Relaxed crystal structures

Co14Pd2Si16B (P1), no spin, relaxed in r2SCAN:
{"group": "P1", "cell": {"a": 7.853, "b": 7.865, "c": 8.162, "alpha": 114.85, "beta": 114.55, "gamma": 97.35}, "sites": [["Co", "1a", 0.029, 0.3393, 0.3773], ["Co", "1a", 0.9416, 0.654, 0.5968], ["Co", "1a", 0.1541, 0.9605, 0.6164], ["Co", "1a", 0.825, 0.0362, 0.3718], ["Co", "1a", 0.2228, 0.9339, 0.1534], ["Co", "1a", 0.7742, 0.0837, 0.8666], ["Co", "1a", 0.2745, 0.5871, 0.8625], ["Co", "1a", 0.7181, 0.4235, 0.1437], ["Co", "1a", 0.3306, 0.5403, 0.3811], ["Co", "1a", 0.654, 0.4625, 0.6152], ["Co", "1a", 0.4123, 0.2206, 0.1363], ["Co", "1a", 0.5703, 0.7861, 0.8674], ["Co", "1a", 0.4467, 0.154, 0.602], ["Co", "1a", 0.5336, 0.8461, 0.3879], ["Pd", "1a", 0.0855, 0.2847, 0.8717], ["Pd", "1a", 0.9021, 0.7178, 0.1199], ["Si", "1a", 0.0636, 0.6281, 0.3776], ["Si", "1a", 0.9224, 0.3675, 0.6078], ["Si", "1a", 0.1135, 0.1928, 0.1336], ["Si", "1a", 0.8556, 0.8187, 0.8571], ["Si", "1a", 0.1211, 0.0791, 0.389], ["Si", "1a", 0.8588, 0.9314, 0.61], ["Si", "1a", 0.2114, 0.6334, 0.1393], ["Si", "1a", 0.7737, 0.3657, 0.8584], ["Si", "1a", 0.3119, 0.8964, 0.8764], ["Si", "1a", 0.6848, 0.1222, 0.1243], ["Si", "1a", 0.3653, 0.4388, 0.6212], ["Si", "1a", 0.61, 0.5621, 0.3667], ["Si", "1a", 0.3946, 0.3023, 0.8752], ["Si", "1a", 0.5974, 0.693, 0.1241], ["Si", "1a", 0.4278, 0.8728, 0.6227], ["Si", "1a", 0.5619, 0.1319, 0.3754], ["B", "1a", 0.0854, 0.7137, 0.8767]]}

Co7PdSi8 (P-1), no spin, relaxed in r2SCAN:
{"group": "P-1", "cell": {"a": 7.919, "b": 7.948, "c": 8.008, "alpha": 115.63, "beta": 115.44, "gamma": 97.38}, "sites": [["Co", "2i", 0.0361, 0.3346, 0.3756], ["Co", "2i", 0.1671, 0.9637, 0.6256], ["Co", "2i", 0.2153, 0.9153, 0.1254], ["Co", "2i", 0.277, 0.581, 0.8594], ["Co", "2i", 0.3414, 0.541, 0.3854], ["Co", "2i", 0.4188, 0.2169, 0.1315], ["Co", "2i", 0.4572, 0.1554, 0.6096], ["Pd", "2i", 0.0895, 0.2831, 0.872], ["Si", "2i", 0.0733, 0.6252, 0.3879], ["Si", "2i", 0.1272, 0.1855, 0.1338], ["Si", "2i", 0.1286, 0.0736, 0.3842], ["Si", "2i", 0.21, 0.6353, 0.1379], ["Si", "2i", 0.3129, 0.8787, 0.8772], ["Si", "2i", 0.3758, 0.4368, 0.6249], ["Si", "2i", 0.3952, 0.3106, 0.8764], ["Si", "2i", 0.4373, 0.8773, 0.6288]]}

Co14Pd2Si16C (P1), no spin, relaxed in r2SCAN:
{"group": "P1", "cell": {"a": 7.82, "b": 7.823, "c": 8.217, "alpha": 114.88, "beta": 114.51, "gamma": 96.74}, "sites": [["Co", "1a", 0.029, 0.3393, 0.3773], ["Co", "1a", 0.9418, 0.6516, 0.5942], ["Co", "1a", 0.1519, 0.9583, 0.6086], ["Co", "1a", 0.8234, 0.0318, 0.3662], ["Co", "1a", 0.2162, 0.9239, 0.1365], ["Co", "1a", 0.7734, 0.0782, 0.8584], ["Co", "1a", 0.2689, 0.5928, 0.8593], ["Co", "1a", 0.7194, 0.4234, 0.1429], ["Co", "1a", 0.3281, 0.5352, 0.3754], ["Co", "1a", 0.6481, 0.4584, 0.6062], ["Co", "1a", 0.4122, 0.2224, 0.1347], ["Co", "1a", 0.5712, 0.7852, 0.864], ["Co", "1a", 0.4434, 0.1494, 0.5926], ["Co", "1a", 0.5288, 0.8417, 0.3791], ["Pd", "1a", 0.0855, 0.2837, 0.8663], ["Pd", "1a", 0.9004, 0.7158, 0.1162], ["Si", "1a", 0.062, 0.6266, 0.3732], ["Si", "1a", 0.9166, 0.3601, 0.6022], ["Si", "1a", 0.1073, 0.1928, 0.128], ["Si", "1a", 0.858, 0.8076, 0.8514], ["Si", "1a", 0.1197, 0.0756, 0.3814], ["Si", "1a", 0.8544, 0.9305, 0.6038], ["Si", "1a", 0.2063, 0.626, 0.1357], ["Si", "1a", 0.7682, 0.3637, 0.8521], ["Si", "1a", 0.3283, 0.9118, 0.8739], ["Si", "1a", 0.6923, 0.1226, 0.1237], ["Si", "1a", 0.3621, 0.4378, 0.6186], ["Si", "1a", 0.6084, 0.5607, 0.3622], ["Si", "1a", 0.3972, 0.2969, 0.8704], ["Si", "1a", 0.5931, 0.6902, 0.1173], ["Si", "1a", 0.428, 0.867, 0.6134], ["Si", "1a", 0.5579, 0.1285, 0.3679], ["C", "1a", 0.1105, 0.7499, 0.8656]]}
